Relaxed structures from a DFT study of N2 adsorbed on Si(100)-(2×1), with one OH and one H on each dimer, and every OH on the same side of the row

They can include metastable forms and reference structures, such as a clean host or a free molecule. Learned potentials proposed many of the starting structures, and made any amorphous part.

A slab (H24N2O4Si56), relaxed in r2SCAN+rVV10 with the first 32 atoms held:
86
Lattice="10.8715 0 0 0 10.8715 0 0 0 28" pbc="T T F"
H 0.806 0.806 5.006
H 6.239 0.804 5
H 1.912 1.912 5.006
H 7.35 1.914 5
H 3.524 3.524 5.006
H 8.957 3.522 5
H 4.63 4.63 5.006
H 10.068 4.632 5
H 0.804 6.239 5
H 6.242 6.242 5.006
H 7.348 7.348 5.006
H 1.914 7.35 5
H 3.522 8.957 5
H 8.959 8.959 5.006
H 4.632 10.068 5
H 10.066 10.066 5.006
Si 0 0 5.928
Si 5.436 0 5.928
Si 2.718 2.718 5.928
Si 8.154 2.718 5.928
Si 0 5.436 5.928
Si 5.436 5.436 5.928
Si 2.718 8.154 5.928
Si 8.154 8.154 5.928
Si 4.077 1.359 7.287
Si 9.513 1.359 7.287
Si 1.359 4.077 7.287
Si 6.795 4.077 7.287
Si 4.077 6.795 7.287
Si 9.513 6.795 7.287
Si 1.359 9.513 7.287
Si 6.795 9.513 7.287
Si 8.13 0.022 8.643
Si 5.453 2.695 8.644
Si 10.85 2.742 8.644
Si 8.18 5.416 8.643
Si 2.695 5.458 8.644
Si 0.02 8.128 8.643
Si 5.414 8.178 8.643
Si 2.741 10.855 8.644
Si 1.363 1.366 9.925
Si 4.068 4.071 9.925
Si 6.8 6.799 9.919
Si 9.507 9.507 9.919
Si 6.791 1.358 10.078
Si 9.518 4.082 10.081
Si 1.356 6.79 10.081
Si 4.079 9.518 10.078
Si 5.456 5.416 11.223
Si 0.017 10.851 11.224
Si 2.714 2.72 11.266
Si 8.156 8.15 11.253
Si 8.157 2.717 11.465
Si 0.007 5.43 11.493
Si 2.721 8.152 11.465
Si 5.439 10.87 11.485
Si 9.586 1.271 12.681
Si 4.013 1.428 12.737
Si 6.734 4.14 12.725
Si 4.155 6.71 12.681
Si 9.448 6.863 12.734
Si 6.862 9.44 12.746
Si 1.297 9.572 12.725
Si 1.422 4.005 12.774
Si 2.217 0.496 13.939
Si 0.472 2.176 13.949
Si 4.94 3.225 13.942
Si 7.652 5.936 13.939
Si 5.918 7.628 13.935
Si 10.371 8.659 13.942
Si 8.663 10.378 13.945
Si 3.237 4.952 13.953
H 2.574 0.123 15.343
H 5.319 2.861 15.341
H 8.008 5.57 15.344
H 10.741 8.297 15.344
O 10.733 2.456 15.473
O 2.814 5.433 15.489
O 5.328 7.958 15.462
O 8.196 10.827 15.477
H 3.348 6.15 15.848
H 8.742 0.64 15.882
H 5.872 8.523 16.018
H 0.488 2.795 16.122
N 2.422 2.864 17.272
N 3.376 2.892 17.803

A slab (H24N2O4Si56), relaxed in r2SCAN+rVV10 with the first 32 atoms held:
86
Lattice="10.8715 0 0 0 10.8715 0 0 0 28" pbc="T T F"
H 0.806 0.806 5.006
H 6.239 0.804 5
H 1.912 1.912 5.006
H 7.35 1.914 5
H 3.524 3.524 5.006
H 8.957 3.522 5
H 4.63 4.63 5.006
H 10.068 4.632 5
H 0.804 6.239 5
H 6.242 6.242 5.006
H 7.348 7.348 5.006
H 1.914 7.35 5
H 3.522 8.957 5
H 8.959 8.959 5.006
H 4.632 10.068 5
H 10.066 10.066 5.006
Si 0 0 5.928
Si 5.436 0 5.928
Si 2.718 2.718 5.928
Si 8.154 2.718 5.928
Si 0 5.436 5.928
Si 5.436 5.436 5.928
Si 2.718 8.154 5.928
Si 8.154 8.154 5.928
Si 4.077 1.359 7.287
Si 9.513 1.359 7.287
Si 1.359 4.077 7.287
Si 6.795 4.077 7.287
Si 4.077 6.795 7.287
Si 9.513 6.795 7.287
Si 1.359 9.513 7.287
Si 6.795 9.513 7.287
Si 8.133 0.023 8.643
Si 5.458 2.701 8.644
Si 10.849 2.739 8.643
Si 8.171 5.413 8.644
Si 2.696 5.46 8.644
Si 0.026 8.134 8.644
Si 5.411 8.176 8.644
Si 2.738 10.846 8.644
Si 1.354 1.353 9.921
Si 4.08 4.085 9.926
Si 6.785 6.789 9.924
Si 9.518 9.516 9.92
Si 6.796 1.362 10.076
Si 9.512 4.077 10.076
Si 1.367 6.801 10.082
Si 4.071 9.506 10.082
Si 2.733 2.7 11.225
Si 8.17 8.135 11.222
Si 5.431 5.439 11.267
Si 0.006 10.864 11.256
Si 8.159 2.716 11.477
Si 0.007 5.436 11.465
Si 2.725 8.148 11.501
Si 5.438 10.867 11.463
Si 9.578 1.287 12.738
Si 4.014 1.418 12.719
Si 1.433 3.993 12.69
Si 6.735 4.143 12.729
Si 9.452 6.857 12.72
Si 6.87 9.427 12.682
Si 1.294 9.579 12.746
Si 4.144 6.723 12.781
Si 2.216 0.516 13.939
Si 0.503 2.225 13.941
Si 4.946 3.206 13.931
Si 3.206 4.885 13.948
Si 7.665 5.934 13.937
Si 10.357 8.657 13.937
Si 8.631 10.352 13.93
Si 5.967 7.66 13.956
H 2.589 0.184 15.347
H 5.3 2.837 15.336
H 8.039 5.572 15.338
H 10.679 8.288 15.347
O 0.021 2.655 15.475
O 2.62 5.145 15.49
O 5.564 8.118 15.504
O 8.05 10.685 15.459
H 0.575 3.312 15.909
H 6.128 8.801 15.883
H 8.592 0.389 16.007
N 2.587 8.247 16.02
H 3.224 5.563 16.111
N 2.583 8.298 17.111

A slab (H24N2O4Si56), relaxed in r2SCAN+rVV10 with the first 32 atoms held:
86
Lattice="10.8715 0 0 0 10.8715 0 0 0 28" pbc="T T F"
H 0.806 0.806 5.006
H 6.239 0.804 5
H 1.912 1.912 5.006
H 7.35 1.914 5
H 3.524 3.524 5.006
H 8.957 3.522 5
H 4.63 4.63 5.006
H 10.068 4.632 5
H 0.804 6.239 5
H 6.242 6.242 5.006
H 7.348 7.348 5.006
H 1.914 7.35 5
H 3.522 8.957 5
H 8.959 8.959 5.006
H 4.632 10.068 5
H 10.066 10.066 5.006
Si 0 0 5.928
Si 5.436 0 5.928
Si 2.718 2.718 5.928
Si 8.154 2.718 5.928
Si 0 5.436 5.928
Si 5.436 5.436 5.928
Si 2.718 8.154 5.928
Si 8.154 8.154 5.928
Si 4.077 1.359 7.287
Si 9.513 1.359 7.287
Si 1.359 4.077 7.287
Si 6.795 4.077 7.287
Si 4.077 6.795 7.287
Si 9.513 6.795 7.287
Si 1.359 9.513 7.287
Si 6.795 9.513 7.287
Si 8.132 0.024 8.643
Si 5.459 2.701 8.644
Si 10.848 2.74 8.643
Si 8.171 5.413 8.644
Si 2.696 5.459 8.644
Si 0.026 8.134 8.643
Si 5.413 8.175 8.644
Si 2.738 10.846 8.643
Si 1.354 1.353 9.919
Si 4.081 4.084 9.925
Si 6.786 6.789 9.925
Si 9.517 9.517 9.919
Si 6.797 1.364 10.078
Si 9.509 4.076 10.078
Si 1.364 6.8 10.08
Si 4.074 9.508 10.081
Si 2.735 2.697 11.224
Si 8.173 8.134 11.224
Si 5.432 5.438 11.266
Si 0.002 10.868 11.253
Si 8.157 2.716 11.484
Si 0.003 5.435 11.465
Si 2.725 8.148 11.492
Si 5.439 10.869 11.466
Si 9.579 1.286 12.745
Si 4.014 1.419 12.725
Si 1.432 3.989 12.682
Si 6.73 4.145 12.736
Si 9.452 6.857 12.725
Si 6.873 9.427 12.683
Si 1.294 9.58 12.734
Si 4.14 6.722 12.773
Si 2.218 0.505 13.941
Si 0.509 2.224 13.945
Si 4.934 3.214 13.939
Si 3.19 4.895 13.948
Si 7.658 5.942 13.941
Si 10.37 8.654 13.939
Si 8.636 10.346 13.936
Si 5.954 7.668 13.953
H 2.587 0.143 15.343
H 5.292 2.841 15.342
H 8.039 5.578 15.34
H 10.726 8.287 15.344
O 0.041 2.67 15.477
O 2.579 5.18 15.472
O 5.529 8.142 15.49
O 8.049 10.678 15.463
H 0.586 3.353 15.884
H 6.066 8.853 15.857
H 8.594 0.373 16.017
H 3.205 5.523 16.119
N 5.15 5.556 17.271
N 6.109 5.556 17.794

A slab (H24N2O4Si56), relaxed in r2SCAN+rVV10 with the first 32 atoms held:
86
Lattice="10.8715 0 0 0 10.8715 0 0 0 28" pbc="T T F"
H 0.806 0.806 5.006
H 6.239 0.804 5
H 1.912 1.912 5.006
H 7.35 1.914 5
H 3.524 3.524 5.006
H 8.957 3.522 5
H 4.63 4.63 5.006
H 10.068 4.632 5
H 0.804 6.239 5
H 6.242 6.242 5.006
H 7.348 7.348 5.006
H 1.914 7.35 5
H 3.522 8.957 5
H 8.959 8.959 5.006
H 4.632 10.068 5
H 10.066 10.066 5.006
Si 0 0 5.928
Si 5.436 0 5.928
Si 2.718 2.718 5.928
Si 8.154 2.718 5.928
Si 0 5.436 5.928
Si 5.436 5.436 5.928
Si 2.718 8.154 5.928
Si 8.154 8.154 5.928
Si 4.077 1.359 7.287
Si 9.513 1.359 7.287
Si 1.359 4.077 7.287
Si 6.795 4.077 7.287
Si 4.077 6.795 7.287
Si 9.513 6.795 7.287
Si 1.359 9.513 7.287
Si 6.795 9.513 7.287
Si 8.132 0.024 8.644
Si 5.459 2.701 8.644
Si 10.848 2.74 8.644
Si 8.171 5.413 8.644
Si 2.696 5.46 8.644
Si 0.025 8.134 8.643
Si 5.413 8.176 8.644
Si 2.738 10.846 8.643
Si 1.354 1.353 9.919
Si 4.08 4.083 9.924
Si 6.787 6.79 9.925
Si 9.517 9.516 9.92
Si 6.797 1.364 10.078
Si 9.509 4.077 10.079
Si 1.363 6.799 10.08
Si 4.075 9.51 10.081
Si 2.735 2.697 11.224
Si 8.172 8.135 11.227
Si 5.433 5.435 11.263
Si 0.003 10.867 11.252
Si 5.44 0 11.467
Si 8.156 2.718 11.484
Si 0.004 5.434 11.467
Si 2.724 8.15 11.489
Si 9.58 1.287 12.742
Si 4.017 1.423 12.726
Si 1.436 3.99 12.683
Si 6.728 4.145 12.739
Si 9.451 6.856 12.727
Si 6.873 9.429 12.686
Si 1.296 9.581 12.735
Si 4.141 6.723 12.765
Si 2.219 0.51 13.937
Si 0.507 2.225 13.942
Si 4.931 3.218 13.945
Si 7.656 5.941 13.944
Si 5.952 7.666 13.95
Si 10.369 8.655 13.938
Si 8.638 10.349 13.937
Si 3.192 4.906 13.951
H 2.588 0.155 15.341
H 5.291 2.844 15.347
H 8.027 5.581 15.346
H 10.724 8.289 15.344
O 0.028 2.659 15.475
O 2.598 5.205 15.474
O 5.507 8.136 15.483
O 8.061 10.685 15.466
H 0.578 3.323 15.904
H 6.072 8.807 15.88
H 8.596 0.403 16.006
H 2.939 5.966 15.954
N 2.785 7.931 16.936
N 2.694 8.921 17.387
